Relaxed surfaces of SrSbMgI (P3m1)

Miller indices refer to the conventional cell with roughly a = 4.7 Å, c = 7.8 Å. A slab's termination, or an adsorbate's site, needn't be the most stable one. Unless it was free, the lattice is the bulk crystal's, which may come from another functional.

A (0001) slab (2 I, 2 Mg, 2 Sb and 2 Sr atoms), relaxed in r2SCAN with the first 3 atoms held:
8
Lattice="4.68 0 0 -2.34 4.053 0 0 0 28.0233" pbc="T T F"
Sb 0 2.702 11.668
Mg 2.34 1.351 12.546
I 2.34 1.351 15.477
I 2.34 1.351 7.721
Sr 0 0 9.574
Sr 0 0 17.375
Sb 0 2.702 19.491
Mg 2.34 1.351 20.079

A (11-20) slab (7 I, 7 Mg, 7 Sb and 7 Sr atoms), relaxed in r2SCAN:
28
Lattice="7.7769 0 0 0 8.106 0 0 0 29.4399" pbc="T T F"
I 5.765 2.554 7.518
Sb 1.879 5.451 7.605
Sr 0.036 7.995 7.828
Mg 3.143 3.193 8.361
Sr 7.739 4.033 9.922
Sb 1.934 1.323 10.037
Mg 2.749 6.659 9.965
I 5.72 6.754 10.053
I 5.706 2.681 12.339
Mg 2.768 2.698 12.405
Sb 1.882 5.377 12.371
Sr 0 8.082 12.395
Sb 1.903 1.32 14.72
Sr 7.743 4.031 14.72
Mg 2.767 6.7 14.72
I 5.707 6.745 14.72
Mg 2.768 2.698 17.035
Sr 0 8.082 17.045
I 5.706 2.681 17.101
Sb 1.882 5.377 17.069
Sb 1.934 1.323 19.403
I 5.72 6.754 19.387
Sr 7.739 4.033 19.517
Mg 2.749 6.659 19.475
Mg 3.143 3.193 21.079
Sr 0.036 7.995 21.612
Sb 1.879 5.451 21.835
I 5.765 2.554 21.922

A (01-13) slab (7 I, 7 Mg, 7 Sb and 7 Sr atoms), relaxed in r2SCAN with the first 12 atoms held:
28
Lattice="4.68 0 0 -2.34 14.4333 0 0 0 30.4018" pbc="T T F"
Sb 2.34 9.007 12.079
Mg 0 10.619 12.068
Sr 0 6.836 12.967
I 2.34 4.593 13.967
Sb 0 12.422 14.263
Mg 2.34 14.033 14.251
Sr 2.34 10.25 15.151
I 0 8.007 16.15
Sb 0 1.403 16.447
Mg 2.34 3.014 16.435
Sr 0 13.665 17.335
I 2.34 11.422 18.334
Sb 2.34 1.964 7.79
Mg 0 3.457 7.913
Sr 2.34 14.308 8.758
I 0 12.022 9.48
Sb 0 5.599 9.798
Mg 2.34 7.109 10.043
Sr 2.34 3.373 10.818
I 0 1.174 11.817
Sb 2.34 4.758 18.626
Mg 0 6.333 18.679
Sr 0 2.512 19.631
Mg 2.34 9.252 20.141
I 2.34 0.298 20.459
Sb 0 8.122 20.922
Sr 2.34 5.864 21.708
I 0 3.807 22.76

A (01-12) slab (6 I, 6 Mg, 6 Sb and 6 Sr atoms), relaxed in r2SCAN with the first 8 atoms held:
24
Lattice="4.68 0 0 0 11.2333 0 0 0 30.4225" pbc="T T F"
Sb 2.34 8.161 13.312
Mg 0 9.744 13.613
Sr 0 5.859 13.76
I 2.34 3.464 14.305
Sb 0 11.086 16.118
Mg 2.34 1.436 16.419
Sr 2.34 8.783 16.566
I 0 6.389 17.111
Sb 2.34 2.159 7.737
Mg 0 3.614 8.187
Sr 0 11.17 8.271
I 2.34 8.781 8.538
Sb 0 5.264 10.508
Mg 2.34 6.875 10.725
Sr 2.34 2.952 10.964
I 0 0.544 11.572
Sb 2.34 2.799 18.91
Mg 0 4.372 19.246
Sr 0 0.53 19.368
I 2.34 9.336 19.968
Mg 2.34 6.874 21.304
Sb 0 5.599 21.851
Sr 2.34 3.246 22.149
I 0 0.982 22.737
